Relaxed structures: amorphous Hf48Y20Al17La15 oxide

A learned potential made each cell by melting and quenching, and DFT then relaxed it at 0 K.

A cell of the glass, with its volume free (Al6Hf17La5O61Y7), relaxed in r2SCAN+rVV10:
96
Lattice="10.7059 0 0 0 10.7059 0 0 0 10.7059" pbc="T T T"
Y 9.678 5.487 0.246
Al 6.306 6.639 0.485
O 8.008 6.834 0.522
Al 1.859 3.644 0.576
O 0.359 0.287 0.736
O 3.356 6.838 0.678
Hf 10.389 9.051 0.8
O 1.716 8.567 0.982
O 8.421 1.452 1.054
Hf 3.945 8.899 1.106
Al 7.617 3.051 1.187
O 0.936 5.084 1.164
O 5.416 10.403 1.165
O 2.938 0.175 1.292
O 3.485 3.311 1.304
Hf 4.512 1.477 1.409
O 5.681 5.322 1.48
O 8.408 9.42 1.489
O 5.772 7.848 1.652
O 8.689 4.267 1.829
O 6.153 2.54 2.039
Hf 1.686 6.819 2.133
O 10.266 7.251 2.088
O 1.339 2.67 2.313
Hf 1.241 0.577 2.59
O 3.025 5.418 2.792
Y 7.96 7.442 2.751
Hf 8.659 0.136 2.92
O 10.597 9.759 2.858
Hf 4.838 6.349 3.027
O 3.631 8.146 2.958
O 4.028 1.736 3.509
Hf 2.878 3.553 3.493
La 10.041 3.882 3.607
O 10.201 1.361 3.744
O 6.98 0.675 3.82
Hf 6.051 2.517 4.058
O 1.51 7.381 4.092
O 2.272 10.356 4.122
O 6.46 6.57 4.154
O 8.358 9.139 4.173
O 4.798 4.2 4.25
O 1.406 4.552 4.493
O 7.78 3.256 4.559
O 9.596 6.16 4.735
Y 10.357 8.348 4.697
Hf 3.226 8.689 4.913
O 3.881 6.718 5.02
O 4.735 9.974 5.061
O 1.872 2.122 5.198
Hf 3.494 0.952 5.541
Hf 2.065 5.955 5.726
Hf 10.657 1.323 5.918
O 5.446 1.795 5.918
La 6.841 10.065 5.924
O 8.674 1.091 6.055
O 0.121 10.03 6.054
Al 8.235 2.849 6.246
O 9.951 3.442 6.172
Y 5.42 5.603 6.212
O 1.888 7.874 6.501
Hf 9.502 5.669 6.641
O 7.684 4.696 6.691
O 3.286 4.873 6.83
O 2.802 10.236 6.775
O 9.47 7.778 6.915
O 5.388 7.633 7.049
Al 1.314 9.399 7.14
O 0.718 5.491 7.29
O 3.43 1.933 7.571
O 0.552 1.477 7.849
O 7.568 2.413 7.904
Y 1.794 3.518 7.94
Hf 5.422 2.047 8.012
O 6.022 0.149 8.125
O 5.556 4.093 8.236
O 8.75 5.963 8.689
Al 5.465 7.959 8.727
Hf 7.624 4.225 8.775
Hf 9.015 8.011 8.832
O 1.293 9.303 8.85
O 7.105 8.523 9.051
La 2.661 0.384 9.305
La 2.175 7.1 9.418
O 5.545 6.422 9.639
O 9.403 3.6 9.698
O 2.519 4.637 9.738
O 4.193 8.855 9.689
O 9.348 9.869 9.705
Y 10.121 1.518 9.852
O 4.764 1.833 10.062
O 1.427 2.396 10.096
O 10.533 7.422 10.074
La 7.05 10.518 10.292
Y 4.658 4.436 10.392
O 6.821 3.69 10.485

A cell of the glass, with its volume free (Al6Hf17La5O61Y7), relaxed in r2SCAN+rVV10:
96
Lattice="10.714 0 0 0 10.714 0 0 0 10.714" pbc="T T T"
O 9.409 6.469 0.123
O 1.54 0.32 0.422
Hf 10.22 4.556 0.591
O 8.362 3.831 0.683
O 8.015 9.07 0.792
Y 10.094 10.126 0.841
Al 6.642 4.645 0.867
O 7.058 6.403 0.971
O 0.108 2.743 1.073
O 4.735 5.094 1.14
O 0.903 8.196 1.062
O 5.825 0.09 1.201
O 6.187 2.76 1.234
O 3.597 2.715 1.356
O 8.562 0.889 1.63
Hf 2.388 9.571 1.626
O 3.493 7.73 2.22
Hf 4.92 1.464 2.355
Hf 7.968 2.649 2.403
Al 4.035 4.445 2.614
O 10.018 5.187 2.577
Hf 7.005 9.893 2.601
La 1.572 2.049 2.664
O 7.112 4.648 2.737
O 0.555 10.397 2.745
O 3.245 0.327 2.778
Hf 8.263 6.471 2.78
Y 1.169 6.618 2.819
O 2.317 4.652 2.876
O 6.734 7.814 3.101
O 9.805 7.774 3.087
O 6.668 1.318 3.463
O 4.5 3.104 3.746
O 5.223 9.668 3.676
Hf 4.801 7.663 3.761
O 8.522 10.037 3.92
O 4.605 5.628 3.973
O 8.455 3.044 4.303
O 1.658 8.408 4.264
Hf 10.425 9.327 4.263
O 0.662 3.05 4.513
O 8.211 6.155 4.821
La 6.301 4.197 4.99
O 1.07 5.855 4.978
Y 2.642 4.181 5.14
Y 9.944 4.531 5.071
O 2.634 1.731 5.328
La 3.546 10.347 5.373
O 10.484 0.213 5.629
La 8.022 1.027 5.566
O 3.995 7.794 5.675
O 10.319 8.02 6.012
Hf 1.805 7.358 6.203
O 5.806 10.627 6.17
Hf 0.867 1.849 6.276
Hf 8.566 7.225 6.633
O 6.162 2.433 6.713
O 9.725 2.72 6.663
O 8.319 9.513 6.733
O 3.062 5.71 6.816
O 6.506 7.726 6.809
O 1.833 9.25 6.929
O 1.493 3.668 7.011
O 9.067 5.326 7.144
O 5.861 5.014 7.203
Al 6.641 9.463 7.185
Hf 4.798 6.713 7.547
Al 5.38 1.042 7.662
Y 10.289 9.856 7.72
O 3.809 0.27 7.788
O 1.15 0.789 7.99
Al 9.311 3.796 8
O 0.938 6.628 8.064
Al 6.327 3.613 8.251
Hf 1.927 4.873 8.546
O 3.483 7.934 8.504
O 7.932 2.994 8.622
O 6.472 10.545 8.569
O 9.094 7.819 8.679
Hf 2.651 9.76 8.806
O 5.235 2.291 9.031
O 10.553 3.975 9.243
O 3.787 5.414 9.279
O 5.94 7.398 9.35
O 0.742 9.149 9.413
O 9.594 0.462 9.641
O 2.494 3.182 9.563
Y 0.734 1.864 9.812
O 6.149 4.467 9.858
Hf 0.283 7.284 9.879
La 7.381 1.195 10.199
Hf 7.72 7.575 10.239
Hf 4.289 3.594 10.339
O 1.277 5.681 10.643
Y 4.209 7.125 10.688
O 3.446 9.248 10.681

A cell of the glass, with its volume free (Al6Hf17La6O64Y8), relaxed in r2SCAN+rVV10:
101
Lattice="11.0013 0 0 0 11.0013 0 0 0 11.0013" pbc="T T T"
O 5.624 2.844 0.107
Al 2.301 9.564 0.143
Hf 0.102 0.9 0.162
O 4.923 5.367 0.194
O 7.764 7.765 0.186
Y 7.48 1.351 0.309
O 3.887 8.609 0.344
Y 6.014 9.179 0.418
O 3.005 2.997 0.52
O 9.595 2.276 0.586
O 0.24 5.331 0.613
Y 9.437 9.23 0.558
O 2.432 0.351 0.82
Al 1.011 7.021 1.05
La 8.887 5.84 1.314
O 7.649 10.278 1.365
Hf 4.614 3.972 1.619
O 10.488 7.706 1.778
O 1.944 8.571 1.826
O 2.241 6.009 1.889
O 4.678 1.404 2.041
O 0.829 2.213 2.002
Hf 3.706 7.472 2.19
O 5.72 7.84 2.17
O 10.301 10.981 2.169
Hf 1.019 4.296 2.29
Hf 2.762 1.454 2.532
Hf 9.764 2.008 2.661
O 9.983 4.091 2.707
O 7.776 1.573 2.775
O 6.067 3.565 2.927
O 3.02 3.495 3.007
O 4.397 5.634 3.21
O 7.679 6.043 3.191
Y 0.618 9.5 3.3
O 2.393 10.808 3.519
La 8.033 10.12 3.638
Hf 5.803 1.731 3.823
Hf 6.061 6.855 3.944
O 4.063 8.042 4.078
O 1.334 4.78 4.213
Al 3.187 4.745 4.369
O 9.872 2.159 4.608
O 6.276 10.926 4.607
La 8.18 4.198 4.683
O 3.874 1.458 4.783
O 7.16 8.231 5
O 9.747 9.2 4.99
O 1.232 8.321 5.114
Al 2.581 0.224 5.294
O 0.73 10.966 5.273
O 9.756 5.943 5.354
O 6.529 2.566 5.513
O 6.3 5.603 5.541
O 3.015 6.019 5.701
O 3.939 3.857 5.775
Hf 3.079 8.069 5.872
Hf 8.808 7.516 6.115
Al 0.217 9.452 6.098
O 3.546 10.001 6.118
Y 0.744 5.56 6.182
Y 10.725 1.759 6.467
La 5.875 9.685 6.736
O 2.33 1.213 6.897
Hf 4.201 2.19 6.872
O 8.823 3.356 6.866
Hf 4.815 5.426 6.911
O 4.741 7.557 6.976
O 8.702 0.689 7.138
O 10.502 8.152 7.112
O 0.574 3.633 7.252
O 5.635 0.89 7.427
Hf 7.299 2.119 7.377
O 7.874 8.721 7.622
O 8.533 6.225 7.731
O 0.471 10.405 7.747
O 5.597 3.618 7.809
O 2.214 7.959 7.794
Al 1.845 0.386 8.445
Y 9.386 10.108 8.41
O 3.412 5.344 8.496
O 0.404 5.824 8.574
La 9.509 4.373 8.739
O 5.899 6.054 8.675
O 3.57 2.225 8.903
Hf 0.541 7.72 8.874
Hf 7.521 7.284 9.19
O 7.58 2.738 9.308
Y 3.974 7.409 9.262
O 5.906 8.554 9.321
O 0.856 1.576 9.442
La 1.975 3.983 9.453
O 9.669 8.166 9.612
O 2.932 10.534 9.553
Hf 6.106 4.303 9.749
O 7.842 5.268 10.228
O 9.272 0.117 10.303
O 1.734 7.571 10.491
O 5.684 0.235 10.59
Hf 4.014 1.268 10.629
O 0.53 9.923 10.817

A cell of the glass, with its volume free (Al6Hf18La5O63Y7), relaxed in r2SCAN+rVV10:
99
Lattice="10.936 0 0 0 10.936 0 0 0 10.936" pbc="T T T"
Al 10.092 0.33 0.094
Al 3.881 7.153 0.215
O 5.769 3.218 0.384
O 8.619 3.192 0.428
Y 7.254 7.943 0.364
O 0.264 9.995 0.594
O 0.072 1.753 0.68
O 2.24 7.524 0.747
O 3.768 0.013 0.817
O 8.548 0.508 0.928
Hf 2.054 1.175 0.964
Hf 3.962 3.842 1.066
O 8.088 6.023 1.13
O 5.364 6.926 1.232
Hf 7.265 4.26 1.359
O 6.179 9.592 1.549
O 10.803 7.442 1.678
O 0.013 4.564 2.075
O 8.604 8.733 2.114
O 3.347 5.399 2.166
O 3.197 2.35 2.256
Hf 4.612 10.355 2.497
Hf 7.706 10.487 2.513
Y 9.92 2.496 2.589
O 1.49 0.368 2.736
O 5.569 4.389 2.67
Y 1.495 6.302 2.66
Y 0.066 9.551 2.71
Y 9.167 6.633 2.885
O 4.199 8.385 2.983
O 6.001 0.766 3.089
O 8.11 3.649 3.078
Hf 4.992 6.367 3.092
O 9.589 0.154 3.5
O 6.948 6.696 3.807
O 1.424 8.312 3.976
Y 6.306 3.064 4.32
O 10.888 6.069 4.391
O 3.718 10.511 4.45
O 0.001 2.706 4.471
O 7.389 9.794 4.464
La 2.37 1.773 4.589
O 3.495 6.5 4.62
O 9.437 8.221 4.72
Hf 3.393 8.543 4.865
O 7.714 1.299 5.204
O 2.173 4.044 5.288
Hf 7.416 7.901 5.316
Hf 9.116 10.649 5.437
O 4.717 1.973 5.543
Hf 0.226 4.408 5.452
O 5.384 8.418 5.665
O 4.951 4.494 5.77
Hf 0.323 7.738 5.762
La 5.724 10.897 5.886
O 7.258 3.643 6.3
Hf 3.308 5.403 6.398
O 2.179 8.365 6.449
O 10.812 9.8 6.373
O 9.652 1.251 6.738
Al 8.045 2.128 6.766
O 9.785 4.759 6.85
O 1.124 5.93 6.806
O 7.374 6.669 6.872
O 2.043 1.327 7.011
O 8.036 9.532 6.951
Hf 5.197 3.001 7.267
O 10.056 7.484 7.413
O 6.588 1.446 7.566
Y 1.866 10.194 7.649
O 3.392 3.852 7.835
Hf 7.914 4.986 7.839
O 4.095 10.065 7.782
O 4.334 6.379 7.867
Al 10.667 5.959 8.106
La 5.743 8.252 8.121
Al 10.088 1.851 8.327
O 8.601 2.808 8.427
Hf 9.625 9.239 8.356
O 6.154 4.178 8.673
Hf 2.456 2.306 8.768
O 0.47 2.862 8.798
O 4.487 1.715 8.989
O 0.613 9.087 9.007
O 9.272 5.416 9.186
Al 5.119 5.514 9.205
O 9.767 0.368 9.284
O 0.63 6.279 9.646
O 6.464 6.623 9.58
O 2.242 0.453 9.72
O 6.276 10.352 9.703
Hf 4.302 10.578 9.752
La 7.052 1.678 9.959
O 9.167 8.43 10.058
O 4.228 8.531 10.083
O 3.986 5.437 10.52
La 10.681 4.24 10.718
Hf 0.511 7.984 10.712
O 2.479 2.988 10.809

A cell of the glass, with its volume free (Al7Hf17La6O64Y7), relaxed in r2SCAN+rVV10:
101
Lattice="10.9004 0 0 0 10.9004 0 0 0 10.9004" pbc="T T T"
O 9.674 6.369 0.04
O 4.176 2.001 0.081
O 7.07 7.5 0.124
Al 8.029 6.026 0.257
O 0.967 4.342 0.382
Al 2.362 8.263 0.579
La 9.919 8.712 0.571
Hf 8.31 0.835 0.737
O 8.722 3.048 0.865
Y 5.215 5.82 1.105
O 3.39 6.966 1.119
O 3.28 9.661 1.262
Y 0.158 2.496 1.449
O 6.049 3.435 1.442
O 2.063 1.159 1.507
O 3.714 4.307 1.499
O 7.377 10.142 1.625
O 10.009 0.291 1.787
Hf 5.398 9.704 1.75
O 7.47 5.606 1.878
Hf 3.587 2.411 2.032
O 1.033 8.517 2.011
O 4.897 0.691 2.407
La 2.084 5.566 2.428
Hf 7.781 3.645 2.63
O 7.624 1.504 2.751
O 5.621 8.003 2.789
O 1.772 3.187 2.943
O 10.764 5.975 2.914
O 9.114 8.342 2.972
Y 1.923 10.409 2.984
O 9.79 3.261 3.13
Y 8.856 10.569 3.6
Y 7.438 6.992 3.765
Hf 0.039 7.826 3.819
Hf 5.951 1.296 4.029
Al 10.169 4.758 3.968
O 4.098 2.527 4.124
O 8.457 5.034 4.291
O 3.512 9.986 4.335
O 6.619 3.193 4.352
O 5.597 5.82 4.429
O 1.901 7.311 4.41
O 0.074 9.806 4.409
O 6.833 10.422 4.539
O 2.976 4.89 4.752
Hf 2.039 2.989 4.938
La 4.14 7.802 4.92
O 1.633 1.027 5.152
O 9.416 1.028 5.346
O 0.246 4.031 5.313
Hf 4.892 4.242 5.365
O 10.253 6.804 5.448
O 7.661 8.204 5.809
La 8.599 3.259 5.999
Hf 0.087 0.037 6.139
O 5.597 1.191 6.063
Al 6.673 9.676 6.166
Y 3.581 0.109 6.39
La 1.438 5.866 6.437
O 5.002 9.288 6.484
O 3.073 3.112 6.682
O 6.208 3.638 6.841
Hf 9.057 7.288 7.048
O 4.543 5.646 7.095
O 10.183 9.255 7.123
O 2.572 7.748 7.21
O 8.011 5.616 7.349
O 1.708 10.339 7.393
O 7.292 10.502 7.681
Hf 6.173 1.654 7.94
O 10.138 0.663 7.965
O 8.107 2.445 8.046
O 10.888 6.943 8.11
Hf 6.246 5.151 8.287
Al 8.997 10.159 8.315
O 4.435 0.788 8.441
O 5.854 7.464 8.511
Hf 1.149 8.668 8.461
Hf 3.854 6.984 8.658
O 8.552 8.349 8.709
O 10.334 4.223 8.822
O 2.218 5.599 8.838
O 5.501 3.298 9.123
La 3.09 3.397 9.076
Al 0.28 0.798 9.366
O 1.807 1.576 9.438
O 3.024 8.644 9.638
Hf 6.778 8.836 9.609
Hf 8.882 3.222 9.676
O 4.782 5.597 9.863
Hf 0.384 5.662 9.913
O 0.541 10.036 9.91
O 7.521 4.807 9.988
O 8.527 10.289 10.115
Y 3.304 0.07 10.24
O 7.033 1.632 10.223
O 10.061 1.671 10.392
O 0.997 7.579 10.473
O 5.41 9.884 10.634
Al 5.776 2.7 10.793

A cell of the glass, with its volume free (Al6Hf18La5O63Y7), relaxed in r2SCAN+rVV10:
99
Lattice="10.9285 0 0 0 10.9285 0 0 0 10.9285" pbc="T T T"
O 3.193 2.248 0.134
La 5.635 3.097 0.223
Al 7.78 0.492 0.399
O 4.458 8.23 0.507
O 1.522 9.612 0.616
Hf 2.416 0.586 0.819
Hf 10.512 2.275 0.937
Al 2.879 3.758 1.005
O 10.113 8.733 1.027
Hf 5.374 10.052 1.013
Hf 8.203 5.355 1.087
O 2.031 6.969 1.075
Al 8.413 8.251 1.13
O 7.441 9.675 1.073
O 10.134 5.838 1.193
O 1.139 3.915 1.303
O 6.283 1.013 1.418
O 9.136 0.967 1.528
Al 3.679 7.288 1.763
O 9.35 3.58 2.042
O 1.01 1.287 2.118
O 6.713 4.31 2.145
Hf 0.889 8.345 2.209
O 3.692 10.819 2.193
O 4.051 3.468 2.312
O 8.014 7.043 2.427
O 4.976 6.507 2.662
O 5.465 9.074 2.764
Y 10.835 4.81 3.132
O 2.849 8.214 3.115
La 7.782 2.068 3.188
Hf 5.036 4.685 3.473
O 0.209 7.071 3.647
Hf 6.534 7.626 3.675
O 0.524 9.822 3.662
Hf 3.999 9.885 4.022
Hf 0.905 1.016 4.142
O 1.189 3.057 4.183
O 9.888 1.483 4.296
O 7.945 9.032 4.277
O 3.204 5.09 4.372
O 5.473 0.232 4.527
O 8.961 4.489 4.85
O 2.786 0.483 4.895
O 6.052 3.493 4.869
O 6.437 5.999 4.881
Y 9.962 8.613 4.966
Y 2.214 7.066 5.094
O 5.571 8.62 5.232
Al 2.092 4.052 5.284
O 7.595 1.236 5.372
Al 7.298 4.612 5.521
Hf 6.926 10.194 5.634
O 0.801 5.227 5.7
O 3.259 8.912 5.675
La 4.665 1.872 5.991
O 0.471 0.755 6.346
Hf 9.417 1.322 6.273
O 0.764 8.346 6.362
O 9.477 7 6.512
O 2.837 3.301 6.646
Hf 9.944 4.992 6.606
O 8.913 10.241 6.553
O 3.461 6.528 6.782
Y 2.032 10.172 6.895
Hf 4.795 8.006 7.078
O 5.88 0.152 7.248
O 7.825 4.515 7.243
O 10.154 3.05 7.334
O 6.877 8.765 7.478
O 2.962 0.924 7.951
O 8.307 1.363 8.046
Hf 10.882 7.669 8.065
Y 1.213 2.264 8.349
O 3.867 9.31 8.252
La 3.776 4.857 8.488
O 5.377 6.671 8.487
Hf 7.894 10.302 8.499
O 10.119 5.739 8.589
La 7.641 6.703 8.655
O 5.112 2.469 8.793
O 0.961 9.478 8.825
Hf 4.707 0.483 8.871
Hf 8.519 3.162 9.044
O 9.393 8.703 8.973
O 1.765 4.06 9.15
O 1.501 6.944 9.153
O 6.396 10.651 9.915
Y 2.821 8.47 10.027
O 10.209 3.269 10.108
O 8.992 10.862 10.107
O 7.557 4.63 10.172
O 0.659 0.946 10.419
Y 0.614 5.36 10.445
Hf 10.712 9.968 10.37
O 7.701 2.128 10.509
O 3.843 10.622 10.54
O 3.79 4.891 10.925
O 7.929 7.068 10.879
